Relaxed structures from a DFT study of Ag on Rh's site at the 1/2⟨110⟩ edge dislocation in Rh (Fm-3m)

They can include metastable forms and reference structures, such as a clean host or a free molecule. Learned potentials proposed many of the starting structures, and made any amorphous part.

The defect in the dipole's cell (AgRh743), relaxed in PBEsol with the first 502 atoms held:
744
Lattice="41.6992 0 0 0.0692 26.1953 2.3156 0 0 9.2623" pbc="T T T"
Rh 16.78 1.034 0.742
Rh 36.153 1.019 0.745
Rh 14 1.176 0.719
Rh 11.214 1.309 0.691
Rh 22.491 7.32 0.716
Rh 25.157 7.276 0.715
Rh 27.825 7.275 0.715
Rh 30.493 7.317 0.715
Rh 19.832 7.403 0.717
Rh 33.156 7.396 0.716
Rh 17.188 7.516 0.725
Rh 35.806 7.503 0.72
Rh 38.43 7.634 0.739
Rh 25.084 0.738 0.801
Rh 27.861 0.737 0.801
Rh 22.314 0.795 0.788
Rh 30.628 0.792 0.788
Rh 19.55 0.901 0.766
Rh 33.389 0.894 0.767
Rh 14.578 7.658 0.751
Rh 12.017 7.824 0.811
Rh 41.007 7.792 0.788
Rh 1.848 7.905 0.868
Rh 4.384 7.889 0.949
Rh 9.481 7.899 0.9
Rh 6.939 7.875 0.963
Rh 7.033 3.547 1.344
Rh 12.718 3.399 1.441
Rh 1.308 3.503 1.411
Rh 9.903 3.521 1.391
Rh 4.162 3.551 1.354
Rh 23.942 16.073 1.432
Rh 26.51 16.068 1.42
Rh 29.078 16.066 1.433
Rh 23.738 2.932 1.529
Rh 26.478 2.904 1.532
Rh 29.216 2.93 1.529
Rh 20.998 3.008 1.517
Rh 31.953 3.004 1.519
Rh 18.252 3.119 1.499
Rh 34.696 3.109 1.502
Rh 37.447 3.234 1.481
Rh 15.493 3.253 1.474
Rh 40.213 3.371 1.452
Rh 21.224 9.548 1.485
Rh 23.859 9.484 1.477
Rh 26.498 9.463 1.474
Rh 29.138 9.481 1.477
Rh 31.776 9.541 1.483
Rh 18.597 9.649 1.496
Rh 34.407 9.638 1.492
Rh 15.987 9.783 1.515
Rh 37.022 9.764 1.509
Rh 13.395 9.936 1.548
Rh 21.361 16.123 1.467
Rh 31.661 16.115 1.47
Rh 34.248 16.243 1.51
Rh 18.775 16.253 1.508
Rh 16.181 16.405 1.539
Rh 10.809 10.058 1.59
Rh 13.569 16.535 1.557
Rh 5.607 5.671 1.94
Rh 2.731 5.662 2.002
Rh 8.459 5.662 1.965
Rh 11.401 5.601 2.108
Rh 25.235 18.293 2.093
Rh 27.79 18.286 2.097
Rh 16.992 5.339 2.244
Rh 35.967 5.327 2.25
Rh 14.24 5.472 2.208
Rh 38.702 5.452 2.223
Rh 41.498 5.583 2.156
Rh 22.575 11.704 2.241
Rh 25.194 11.664 2.229
Rh 27.812 11.662 2.229
Rh 30.432 11.698 2.241
Rh 22.695 18.273 2.163
Rh 30.329 18.262 2.172
Rh 20.159 18.365 2.249
Rh 22.426 5.138 2.272
Rh 25.132 5.09 2.277
Rh 27.836 5.09 2.277
Rh 30.541 5.136 2.273
Rh 19.714 5.225 2.262
Rh 33.25 5.219 2.264
Rh 19.958 11.789 2.258
Rh 33.052 11.78 2.257
Rh 17.351 11.916 2.278
Rh 35.662 11.901 2.276
Rh 14.754 12.065 2.305
Rh 12.157 12.201 2.336
Rh 32.866 18.359 2.256
Rh 17.592 18.531 2.305
Rh 14.976 18.669 2.328
Rh 18.145 25.012 2.33
Rh 34.92 25 2.33
Rh 15.367 25.154 2.306
Rh 12.598 25.284 2.283
Rh 23.721 24.787 2.385
Rh 26.539 24.764 2.396
Rh 29.353 24.784 2.384
Rh 20.931 24.876 2.357
Rh 32.139 24.871 2.355
Rh 15.391 1.105 3.046
Rh 37.538 1.086 3.05
Rh 12.607 1.247 3.021
Rh 9.82 1.358 2.991
Rh 23.824 7.293 3.031
Rh 26.491 7.27 3.03
Rh 29.16 7.291 3.031
Rh 21.16 7.357 3.032
Rh 31.826 7.352 3.031
Rh 34.484 7.447 3.033
Rh 18.507 7.456 3.035
Rh 15.878 7.583 3.05
Rh 37.122 7.566 3.042
Rh 21.312 13.932 3.018
Rh 23.912 13.874 2.99
Rh 26.507 13.86 2.98
Rh 29.102 13.869 2.991
Rh 31.704 13.924 3.019
Rh 34.305 14.039 3.05
Rh 26.473 0.73 3.118
Rh 20.932 0.843 3.093
Rh 23.698 0.76 3.112
Rh 29.246 0.758 3.112
Rh 32.009 0.839 3.093
Rh 18.166 0.966 3.069
Rh 34.77 0.955 3.071
Rh 13.291 7.742 3.093
Rh 39.725 7.71 3.074
Rh 0.58 7.864 3.14
Rh 18.713 14.05 3.051
Rh 16.117 14.2 3.079
Rh 13.514 14.338 3.102
Rh 16.527 20.783 3.133
Rh 13.798 20.905 3.111
Rh 3.115 7.908 3.229
Rh 10.748 7.88 3.169
Rh 19.302 20.645 3.183
Rh 33.753 20.635 3.176
Rh 5.66 7.875 3.282
Rh 8.213 7.888 3.255
Rh 22.202 20.537 3.324
Rh 30.872 20.53 3.307
Rh 25.11 20.503 3.421
Rh 27.954 20.499 3.417
Rh 2.727 3.541 3.696
Rh 5.598 3.55 3.658
Rh 8.47 3.543 3.677
Rh 11.318 3.47 3.736
Rh 25.227 16.07 3.738
Rh 27.792 16.065 3.739
Rh 25.108 2.911 3.847
Rh 27.847 2.91 3.847
Rh 22.369 2.965 3.84
Rh 30.584 2.962 3.841
Rh 19.627 3.06 3.824
Rh 33.324 3.054 3.827
Rh 16.875 3.184 3.803
Rh 36.07 3.17 3.808
Rh 14.108 3.325 3.774
Rh 38.828 3.302 3.783
Rh 41.604 3.441 3.75
Rh 22.541 9.511 3.796
Rh 25.179 9.468 3.791
Rh 27.818 9.467 3.79
Rh 30.457 9.506 3.795
Rh 19.909 9.594 3.805
Rh 33.093 9.586 3.803
Rh 17.29 9.713 3.82
Rh 35.717 9.698 3.815
Rh 38.323 9.835 3.837
Rh 14.689 9.859 3.846
Rh 22.653 16.088 3.763
Rh 30.368 16.08 3.765
Rh 20.069 16.18 3.804
Rh 32.954 16.171 3.806
Rh 17.48 16.331 3.841
Rh 12.102 10.006 3.884
Rh 9.517 10.087 3.924
Rh 14.877 16.474 3.865
Rh 20.824 22.717 3.941
Rh 32.239 22.713 3.938
Rh 18.038 22.864 3.904
Rh 15.274 23.003 3.876
Rh 23.664 22.631 3.999
Rh 26.537 22.621 4.026
Rh 29.408 22.625 3.994
Rh 9.921 5.642 4.338
Rh 4.181 5.672 4.271
Rh 7.027 5.668 4.258
Rh 1.252 5.631 4.398
Rh 23.962 18.278 4.437
Rh 26.513 18.297 4.4
Rh 29.061 18.266 4.444
Rh 15.623 5.404 4.545
Rh 12.839 5.542 4.488
Rh 40.089 5.519 4.515
Rh 26.503 11.659 4.543
Rh 21.428 18.301 4.524
Rh 31.596 18.293 4.532
Rh 23.779 5.109 4.591
Rh 26.484 5.084 4.593
Rh 29.188 5.107 4.591
Rh 21.071 5.178 4.583
Rh 31.895 5.173 4.585
Rh 18.355 5.279 4.57
Rh 34.607 5.27 4.573
Rh 37.33 5.388 4.554
Rh 21.266 11.741 4.565
Rh 23.885 11.679 4.55
Rh 29.122 11.675 4.55
Rh 31.743 11.733 4.564
Rh 18.653 11.848 4.583
Rh 34.359 11.836 4.581
Rh 16.052 11.989 4.606
Rh 13.456 12.138 4.636
Rh 18.882 18.449 4.597
Rh 16.289 18.604 4.635
Rh 16.755 25.083 4.633
Rh 13.981 25.221 4.61
Rh 22.324 24.823 4.688
Rh 25.126 24.769 4.709
Rh 27.951 24.767 4.708
Rh 30.748 24.82 4.686
Rh 19.538 24.941 4.658
Rh 33.53 24.933 4.658
Rh 11.214 1.309 5.322
Rh 22.491 7.32 5.347
Rh 25.157 7.276 5.346
Rh 27.825 7.275 5.346
Rh 30.493 7.317 5.347
Rh 19.832 7.403 5.348
Rh 33.156 7.396 5.347
Rh 22.613 13.896 5.318
Rh 25.21 13.864 5.298
Rh 27.803 13.86 5.298
Rh 30.403 13.889 5.319
Rh 20.012 13.984 5.35
Rh 25.084 0.738 5.432
Rh 27.861 0.737 5.432
Rh 22.314 0.795 5.419
Rh 30.628 0.792 5.419
Rh 19.55 0.901 5.397
Rh 33.389 0.894 5.398
Rh 16.78 1.034 5.373
Rh 36.153 1.019 5.376
Rh 14 1.176 5.35
Rh 17.188 7.516 5.356
Rh 35.806 7.503 5.351
Rh 38.43 7.634 5.37
Rh 14.578 7.658 5.382
Rh 12.017 7.824 5.443
Rh 41.007 7.792 5.419
Rh 33.005 13.975 5.351
Rh 17.415 14.124 5.381
Rh 14.817 14.272 5.407
Rh 15.16 20.847 5.436
Rh 1.848 7.905 5.5
Rh 9.481 7.899 5.531
Rh 32.336 20.574 5.542
Rh 17.906 20.715 5.468
Rh 4.384 7.889 5.58
Rh 6.939 7.875 5.594
Rh 20.728 20.582 5.555
Rh 23.672 20.511 5.707
Rh 26.531 20.5 5.743
Rh 29.397 20.505 5.696
Rh 1.308 3.503 6.042
Rh 7.033 3.547 5.975
Rh 9.903 3.521 6.022
Rh 4.162 3.551 5.985
Rh 20.998 3.008 6.148
Rh 18.252 3.119 6.13
Rh 34.696 3.109 6.133
Rh 37.447 3.234 6.112
Rh 15.493 3.252 6.105
Rh 12.718 3.399 6.072
Rh 40.213 3.371 6.083
Rh 21.224 9.548 6.116
Rh 23.859 9.484 6.108
Rh 26.498 9.463 6.105
Rh 29.138 9.481 6.108
Rh 31.776 9.541 6.114
Rh 18.597 9.649 6.127
Rh 34.407 9.638 6.123
Rh 15.987 9.783 6.147
Rh 37.022 9.764 6.14
Rh 21.361 16.123 6.098
Rh 23.942 16.073 6.063
Rh 26.51 16.068 6.051
Rh 29.078 16.066 6.064
Rh 31.661 16.115 6.101
Rh 34.248 16.243 6.141
Rh 18.775 16.253 6.139
Rh 23.738 2.932 6.16
Rh 26.478 2.904 6.163
Rh 29.216 2.93 6.161
Rh 31.953 3.004 6.15
Rh 13.395 9.936 6.179
Rh 10.809 10.058 6.221
Rh 16.181 16.405 6.17
Rh 13.569 16.535 6.188
Rh 19.427 22.79 6.237
Rh 33.633 22.782 6.235
Rh 16.654 22.935 6.205
Rh 13.897 23.066 6.181
Rh 25.101 22.624 6.336
Rh 27.972 22.62 6.333
Rh 22.235 22.659 6.284
Rh 30.832 22.655 6.279
Rh 2.731 5.662 6.633
Rh 5.607 5.671 6.571
Rh 8.459 5.662 6.597
Rh 11.401 5.601 6.739
Rh 25.235 18.293 6.724
Rh 27.79 18.286 6.728
Rh 14.24 5.472 6.839
Rh 41.498 5.583 6.787
Rh 22.695 18.273 6.794
Rh 30.329 18.262 6.803
Rh 22.426 5.138 6.903
Rh 25.132 5.09 6.908
Rh 27.836 5.09 6.908
Rh 30.541 5.136 6.904
Rh 19.714 5.225 6.893
Rh 33.25 5.219 6.895
Rh 16.992 5.339 6.875
Rh 35.967 5.327 6.881
Rh 38.702 5.452 6.854
Rh 22.575 11.704 6.872
Rh 25.194 11.664 6.86
Rh 27.812 11.662 6.861
Rh 30.432 11.698 6.872
Rh 19.958 11.789 6.889
Rh 33.052 11.78 6.888
Rh 17.351 11.916 6.909
Rh 35.662 11.901 6.907
Rh 14.754 12.065 6.936
Rh 20.159 18.365 6.88
Rh 32.866 18.359 6.887
Rh 17.592 18.531 6.936
Rh 15.367 25.154 6.937
Rh 12.598 25.284 6.914
Rh 12.157 12.201 6.967
Rh 14.976 18.669 6.959
Rh 23.721 24.787 7.016
Rh 26.539 24.764 7.027
Rh 29.353 24.784 7.015
Rh 20.931 24.876 6.988
Rh 32.139 24.871 6.986
Rh 18.145 25.012 6.961
Rh 34.92 25 6.961
Rh 9.82 1.358 7.622
Rh 21.312 13.932 7.649
Rh 23.912 13.874 7.621
Rh 26.507 13.86 7.611
Rh 29.102 13.869 7.622
Rh 31.704 13.924 7.65
Rh 26.473 0.73 7.749
Rh 20.932 0.843 7.724
Rh 23.698 0.76 7.743
Rh 29.246 0.758 7.742
Rh 32.009 0.839 7.724
Rh 18.166 0.966 7.7
Rh 34.77 0.955 7.702
Rh 15.391 1.105 7.677
Rh 37.538 1.086 7.681
Rh 12.607 1.247 7.652
Rh 23.824 7.293 7.662
Rh 26.491 7.27 7.661
Rh 29.16 7.291 7.662
Rh 21.16 7.357 7.663
Rh 31.826 7.352 7.662
Rh 34.484 7.447 7.663
Rh 18.507 7.456 7.666
Rh 15.878 7.583 7.681
Rh 37.122 7.566 7.673
Rh 13.291 7.742 7.723
Rh 39.725 7.71 7.705
Rh 34.305 14.039 7.682
Rh 18.713 14.05 7.682
Rh 16.117 14.2 7.711
Rh 13.514 14.338 7.733
Rh 13.798 20.905 7.742
Rh 0.58 7.864 7.771
Rh 10.748 7.88 7.8
Rh 19.302 20.645 7.814
Rh 33.753 20.635 7.808
Rh 16.527 20.783 7.764
Rh 3.115 7.909 7.86
Rh 5.66 7.875 7.913
Rh 8.213 7.888 7.885
Rh 30.872 20.53 7.938
Rh 22.202 20.537 7.955
Rh 27.955 20.499 8.048
Rh 25.11 20.503 8.052
Rh 2.727 3.541 8.327
Rh 5.598 3.55 8.288
Rh 8.47 3.543 8.308
Rh 16.874 3.183 8.434
Rh 36.07 3.17 8.439
Rh 14.108 3.325 8.405
Rh 38.828 3.302 8.414
Rh 41.604 3.441 8.381
Rh 11.318 3.469 8.366
Rh 22.541 9.511 8.427
Rh 25.179 9.468 8.421
Rh 27.818 9.467 8.421
Rh 30.457 9.506 8.426
Rh 19.909 9.594 8.436
Rh 33.093 9.586 8.434
Rh 35.717 9.698 8.446
Rh 22.653 16.088 8.394
Rh 25.227 16.07 8.369
Rh 27.792 16.065 8.37
Rh 30.368 16.08 8.396
Rh 20.069 16.18 8.434
Rh 32.954 16.171 8.437
Rh 25.108 2.911 8.478
Rh 27.847 2.91 8.478
Rh 22.369 2.965 8.471
Rh 30.584 2.962 8.472
Rh 19.627 3.06 8.455
Rh 33.324 3.054 8.457
Rh 17.29 9.713 8.451
Rh 38.323 9.835 8.468
Rh 14.689 9.859 8.477
Rh 12.102 10.006 8.515
Rh 17.48 16.331 8.471
Rh 14.877 16.474 8.496
Rh 18.038 22.864 8.535
Rh 15.274 23.003 8.507
Rh 9.517 10.087 8.555
Rh 23.664 22.631 8.631
Rh 29.408 22.625 8.625
Rh 20.824 22.717 8.572
Rh 32.239 22.713 8.569
Rh 26.537 22.621 8.657
Rh 4.181 5.672 8.902
Rh 7.027 5.668 8.889
Rh 1.251 5.631 9.029
Rh 9.921 5.642 8.969
Rh 26.513 18.297 9.031
Rh 12.839 5.542 9.119
Rh 40.089 5.519 9.145
Rh 23.962 18.278 9.068
Rh 29.061 18.266 9.075
Rh 23.779 5.109 9.221
Rh 26.484 5.084 9.224
Rh 29.188 5.107 9.222
Rh 21.071 5.178 9.214
Rh 31.895 5.173 9.216
Rh 18.355 5.279 9.201
Rh 34.607 5.27 9.204
Rh 15.623 5.404 9.176
Rh 37.33 5.388 9.185
Rh 21.266 11.741 9.196
Rh 23.885 11.679 9.181
Rh 26.503 11.659 9.174
Rh 29.122 11.675 9.181
Rh 31.743 11.733 9.195
Rh 18.653 11.848 9.214
Rh 34.359 11.836 9.212
Rh 16.052 11.989 9.237
Rh 21.428 18.301 9.155
Rh 31.596 18.293 9.163
Rh 18.882 18.449 9.228
Rh 13.981 25.221 9.241
Rh 13.456 12.138 9.266
Rh 16.289 18.604 9.266
Rh 22.324 24.823 9.319
Rh 25.126 24.769 9.34
Rh 27.95 24.767 9.339
Rh 30.748 24.82 9.317
Rh 19.538 24.941 9.289
Rh 33.53 24.933 9.288
Rh 16.755 25.083 9.264
Rh 22.613 13.896 9.949
Rh 25.21 13.864 9.928
Rh 27.803 13.861 9.929
Rh 30.403 13.889 9.95
Rh 20.012 13.984 9.981
Rh 33.005 13.975 9.982
Rh 17.415 14.124 10.012
Rh 14.817 14.272 10.038
Rh 17.906 20.715 10.099
Rh 15.16 20.847 10.066
Rh 20.728 20.582 10.186
Rh 32.336 20.574 10.173
Rh 23.673 20.511 10.338
Rh 29.397 20.505 10.327
Rh 26.531 20.5 10.374
Rh 16.654 22.935 10.836
Rh 13.897 23.066 10.812
Rh 22.235 22.659 10.915
Rh 30.833 22.655 10.91
Rh 19.427 22.79 10.867
Rh 33.633 22.782 10.866
Rh 25.101 22.624 10.966
Rh 27.972 22.619 10.964
Rh 38.924 1.154 0.724
Rh 0.005 1.286 0.699
Rh 2.791 1.38 0.67
Rh 5.601 1.408 0.655
Rh 8.422 1.39 0.664
Rh 39.619 9.909 1.537
Rh 36.842 16.388 1.539
Rh 0.508 10.043 1.577
Rh 3.093 10.101 1.615
Rh 5.664 10.102 1.632
Rh 8.23 10.097 1.623
Rh 39.453 16.516 1.557
Rh 0.383 16.615 1.567
Rh 10.943 16.632 1.567
Rh 3.026 16.688 1.583
Rh 5.67 16.704 1.577
Rh 8.308 16.69 1.574
Rh 4.287 25.434 2.249
Rh 7.063 25.437 2.249
Rh 38.263 12.041 2.299
Rh 40.862 12.183 2.33
Rh 35.436 18.519 2.309
Rh 38.052 18.652 2.328
Rh 1.647 18.845 2.304
Rh 12.332 18.779 2.334
Rh 40.7 18.761 2.329
Rh 4.354 18.894 2.303
Rh 7.007 18.897 2.33
Rh 9.674 18.858 2.333
Rh 37.692 25.136 2.308
Rh 40.457 25.263 2.286
Rh 1.518 25.372 2.264
Rh 9.835 25.386 2.26
Rh 1.765 12.268 2.359
Rh 4.366 12.303 2.383
Rh 6.958 12.31 2.388
Rh 9.556 12.279 2.368
Rh 40.313 1.222 3.028
Rh 1.397 1.341 2.999
Rh 4.191 1.402 2.975
Rh 7.016 1.405 2.973
Rh 36.902 14.182 3.077
Rh 39.504 14.316 3.098
Rh 0.419 14.42 3.115
Rh 10.901 14.439 3.119
Rh 3.044 14.482 3.131
Rh 5.667 14.505 3.138
Rh 8.284 14.494 3.134
Rh 36.518 20.767 3.131
Rh 39.243 20.887 3.111
Rh 0.265 20.983 3.102
Rh 11.086 21.004 3.097
Rh 2.968 21.093 3.064
Rh 5.667 21.083 3.091
Rh 8.379 21.068 3.09
Rh 35.543 16.318 3.842
Rh 1.565 23.205 3.841
Rh 9.784 23.216 3.84
Rh 4.306 23.264 3.833
Rh 7.046 23.264 3.833
Rh 40.914 9.981 3.872
Rh 1.802 10.082 3.913
Rh 4.38 10.104 3.943
Rh 6.946 10.1 3.946
Rh 38.144 16.454 3.865
Rh 1.689 16.621 3.878
Rh 12.258 16.589 3.878
Rh 40.764 16.57 3.877
Rh 4.362 16.667 3.883
Rh 6.99 16.703 3.891
Rh 9.627 16.665 3.886
Rh 35.017 22.852 3.903
Rh 37.777 22.986 3.876
Rh 12.525 23.124 3.856
Rh 40.524 23.104 3.856
Rh 36.963 11.97 4.603
Rh 39.561 12.113 4.63
Rh 34.143 18.441 4.602
Rh 36.743 18.588 4.637
Rh 13.657 18.728 4.647
Rh 39.368 18.71 4.649
Rh 0.293 18.805 4.65
Rh 36.307 25.069 4.634
Rh 39.075 25.201 4.612
Rh 0.137 25.323 4.59
Rh 11.217 25.341 4.586
Rh 2.901 25.409 4.571
Rh 5.675 25.444 4.563
Rh 8.451 25.419 4.568
Rh 0.463 12.231 4.661
Rh 10.857 12.248 4.668
Rh 3.066 12.294 4.69
Rh 5.664 12.306 4.704
Rh 8.257 12.298 4.696
Rh 10.999 18.823 4.65
Ag 3.001 18.879 4.652
Rh 5.711 18.901 4.651
Rh 8.346 18.883 4.651
Rh 0.004 1.285 5.331
Rh 2.791 1.381 5.3
Rh 5.602 1.407 5.287
Rh 8.423 1.391 5.295
Rh 38.924 1.154 5.355
Rh 35.603 14.11 5.38
Rh 38.203 14.252 5.405
Rh 12.209 14.394 5.426
Rh 40.812 14.376 5.424
Rh 1.732 14.457 5.441
Rh 9.591 14.473 5.443
Rh 37.88 20.83 5.435
Rh 40.597 20.941 5.42
Rh 9.734 21.042 5.409
Rh 12.442 20.957 5.418
Rh 1.589 21.059 5.419
Rh 4.345 21.114 5.414
Rh 7.031 21.086 5.405
Rh 4.355 14.498 5.453
Rh 6.973 14.507 5.454
Rh 35.144 20.702 5.464
Rh 39.62 9.909 6.169
Rh 0.508 10.042 6.209
Rh 3.093 10.101 6.246
Rh 36.843 16.388 6.171
Rh 39.456 16.517 6.189
Rh 0.392 16.622 6.194
Rh 3.025 16.649 6.228
Rh 10.942 16.632 6.199
Rh 5.661 16.712 6.203
Rh 8.306 16.691 6.205
Rh 36.399 22.921 6.205
Rh 39.148 23.048 6.182
Rh 0.191 23.161 6.165
Rh 2.935 23.239 6.15
Rh 8.418 23.248 6.152
Rh 11.154 23.175 6.163
Rh 5.68 23.274 6.15
Rh 5.664 10.101 6.263
Rh 8.23 10.098 6.254
Rh 38.263 12.042 6.931
Rh 35.436 18.518 6.939
Rh 37.692 25.136 6.939
Rh 40.46 25.261 6.916
Rh 1.519 25.372 6.896
Rh 4.285 25.434 6.882
Rh 7.06 25.434 6.878
Rh 9.835 25.387 6.892
Rh 40.861 12.18 6.96
Rh 1.764 12.269 6.992
Rh 4.367 12.304 7.015
Rh 6.96 12.307 7.018
Rh 9.556 12.28 7
Rh 38.052 18.652 6.962
Rh 1.648 18.843 6.998
Rh 12.332 18.779 6.964
Rh 40.699 18.763 6.971
Rh 4.355 18.892 6.998
Rh 7.007 18.898 6.972
Rh 9.674 18.858 6.968
Rh 1.398 1.34 7.63
Rh 4.191 1.402 7.606
Rh 7.015 1.404 7.603
Rh 40.314 1.221 7.658
Rh 36.903 14.182 7.708
Rh 39.506 14.317 7.73
Rh 0.422 14.425 7.748
Rh 39.241 20.888 7.742
Rh 0.253 20.99 7.728
Rh 11.087 21.004 7.729
Rh 2.967 21.053 7.71
Rh 5.679 21.091 7.719
Rh 8.381 21.069 7.721
Rh 10.901 14.439 7.75
Rh 3.044 14.483 7.767
Rh 5.664 14.511 7.771
Rh 8.282 14.495 7.765
Rh 36.517 20.767 7.762
Rh 40.914 9.982 8.504
Rh 1.802 10.083 8.545
Rh 35.543 16.317 8.473
Rh 38.146 16.455 8.496
Rh 12.258 16.588 8.509
Rh 40.767 16.569 8.508
Rh 1.705 16.652 8.522
Rh 4.347 16.698 8.527
Rh 6.988 16.702 8.521
Rh 9.625 16.666 8.517
Rh 35.017 22.852 8.534
Rh 37.776 22.986 8.508
Rh 12.525 23.124 8.487
Rh 40.521 23.106 8.49
Rh 1.566 23.202 8.47
Rh 9.785 23.216 8.472
Rh 4.306 23.259 8.462
Rh 7.048 23.265 8.467
Rh 4.38 10.105 8.574
Rh 6.946 10.1 8.578
Rh 36.963 11.97 9.234
Rh 34.144 18.441 9.233
Rh 39.075 25.201 9.244
Rh 0.138 25.321 9.222
Rh 11.217 25.341 9.217
Rh 2.901 25.403 9.205
Rh 5.675 25.442 9.195
Rh 8.451 25.419 9.199
Rh 39.561 12.113 9.26
Rh 0.462 12.233 9.291
Rh 10.857 12.248 9.299
Rh 3.066 12.3 9.318
Rh 5.663 12.309 9.334
Rh 8.257 12.298 9.327
Rh 36.74 18.588 9.269
Rh 13.657 18.728 9.279
Rh 39.37 18.71 9.28
Rh 0.326 18.808 9.282
Rh 11.003 18.823 9.281
Rh 3 18.874 9.281
Rh 5.678 18.901 9.282
Rh 8.344 18.883 9.282
Rh 36.307 25.069 9.266
Rh 35.603 14.11 10.011
Rh 38.202 14.252 10.035
Rh 1.613 21.029 10.035
Rh 9.732 21.042 10.04
Rh 12.442 20.958 10.05
Rh 4.322 21.081 10.029
Rh 7.028 21.086 10.037
Rh 12.209 14.394 10.057
Rh 40.811 14.376 10.053
Rh 1.732 14.462 10.073
Rh 4.355 14.504 10.086
Rh 6.975 14.507 10.083
Rh 9.592 14.472 10.074
Rh 35.144 20.702 10.095
Rh 37.882 20.83 10.066
Rh 40.598 20.942 10.052
Rh 36.399 22.92 10.836
Rh 39.151 23.048 10.813
Rh 0.196 23.156 10.794
Rh 2.935 23.24 10.778
Rh 8.415 23.246 10.783
Rh 11.154 23.175 10.794
Rh 5.675 23.269 10.779
